Relaxed structures: AlN/In0.125Al0.875N on In0.125Al0.875N(10−10)

Each layer is strained to the substrate's lattice, and an alloy is one quasirandom cell.

A superlattice of the two layers (Al60In4N64), relaxed in r2SCAN:
128
Lattice="10.126 0 0 0 6.314 0 0 0 21.5663" pbc="T T T"
Al 3.77 1.549 0.907
N 0.624 1.56 0.926
N 5.697 1.575 0.853
Al 8.842 1.569 0.879
N 5.697 4.739 0.853
Al 8.842 4.745 0.879
N 0.624 4.754 0.926
Al 3.77 4.765 0.907
N 3.168 3.157 1.745
Al 6.305 3.157 1.736
N 8.225 3.157 1.735
Al 1.249 0 1.796
N 3.166 0 1.807
Al 6.305 0 1.75
N 8.218 0 1.753
Al 1.242 3.157 1.761
N 5.7 0 3.548
Al 8.837 0 3.545
Al 3.776 3.157 3.544
N 5.698 3.157 3.537
Al 8.838 3.157 3.536
N 0.628 0 3.572
Al 3.783 0 3.572
N 0.635 3.157 3.555
Al 1.245 1.578 4.426
N 3.167 1.582 4.423
Al 6.311 1.58 4.42
N 8.227 1.58 4.413
Al 1.245 4.736 4.426
N 3.167 4.732 4.423
Al 6.311 4.734 4.42
N 8.227 4.734 4.413
N 0.634 1.574 6.211
Al 3.781 1.578 6.21
N 5.701 1.577 6.216
Al 8.84 1.578 6.207
N 0.634 4.74 6.211
Al 3.781 4.736 6.21
N 5.701 4.737 6.216
Al 8.84 4.736 6.207
Al 1.246 0 7.087
N 3.169 0 7.084
Al 6.31 0 7.096
N 8.231 0 7.086
Al 1.249 3.157 7.059
N 3.169 3.157 7.066
Al 6.312 3.157 7.088
N 8.227 3.157 7.075
N 0.632 3.157 8.824
Al 3.783 3.157 8.848
N 0.643 0 8.888
Al 3.776 0 8.882
N 5.697 0 8.896
Al 8.844 0 8.884
N 5.699 3.157 8.882
Al 8.844 3.157 8.865
Al 1.246 1.611 9.72
N 3.173 1.599 9.734
N 8.225 1.583 9.747
Al 1.246 4.703 9.72
N 3.173 4.715 9.734
N 8.225 4.731 9.747
Al 6.318 1.584 9.76
Al 6.318 4.73 9.76
Al 3.839 1.617 11.508
Al 8.816 1.614 11.548
N 0.568 1.735 11.458
N 0.568 4.579 11.458
Al 3.839 4.697 11.508
Al 8.816 4.7 11.548
N 5.75 1.592 11.571
N 5.75 4.722 11.571
N 3.331 0 12.247
In 1.22 0 12.415
Al 6.378 0 12.44
N 8.297 0 12.445
Al 1.249 3.157 12.449
N 3.192 3.157 12.462
Al 6.321 3.157 12.489
N 8.215 3.157 12.49
In 3.837 0 14.275
N 5.961 0 14.283
Al 8.809 0 14.302
N 0.638 3.157 14.267
Al 3.767 3.157 14.299
N 5.699 3.157 14.299
Al 8.858 3.157 14.279
N 0.589 0 14.416
Al 1.205 1.587 15.209
Al 6.377 1.6 15.192
N 8.262 1.602 15.191
Al 1.205 4.727 15.209
Al 6.377 4.714 15.192
N 8.262 4.712 15.191
N 3.103 1.695 15.264
N 3.103 4.619 15.264
N 0.566 1.45 16.956
Al 3.833 1.571 16.992
N 5.75 1.571 16.992
Al 8.821 1.555 17.004
Al 3.833 4.743 16.992
N 5.75 4.743 16.992
Al 8.821 4.759 17.004
N 0.566 4.864 16.956
N 3.345 3.157 17.795
Al 1.248 0 17.907
N 3.193 0 17.909
Al 6.318 0 17.912
N 8.211 0 17.923
Al 6.37 3.157 17.888
N 8.289 3.157 17.908
In 1.234 3.157 17.951
N 0.63 0 19.72
Al 3.767 0 19.744
N 5.699 0 19.724
Al 8.853 0 19.714
N 5.97 3.157 19.735
In 3.847 3.157 19.814
Al 8.8 3.157 19.769
N 0.58 3.157 19.958
Al 6.373 1.548 20.635
N 8.264 1.547 20.64
Al 6.373 4.766 20.635
N 8.264 4.767 20.64
N 3.092 1.436 20.731
Al 1.201 1.539 20.699
Al 1.201 4.775 20.699
N 3.092 4.878 20.731
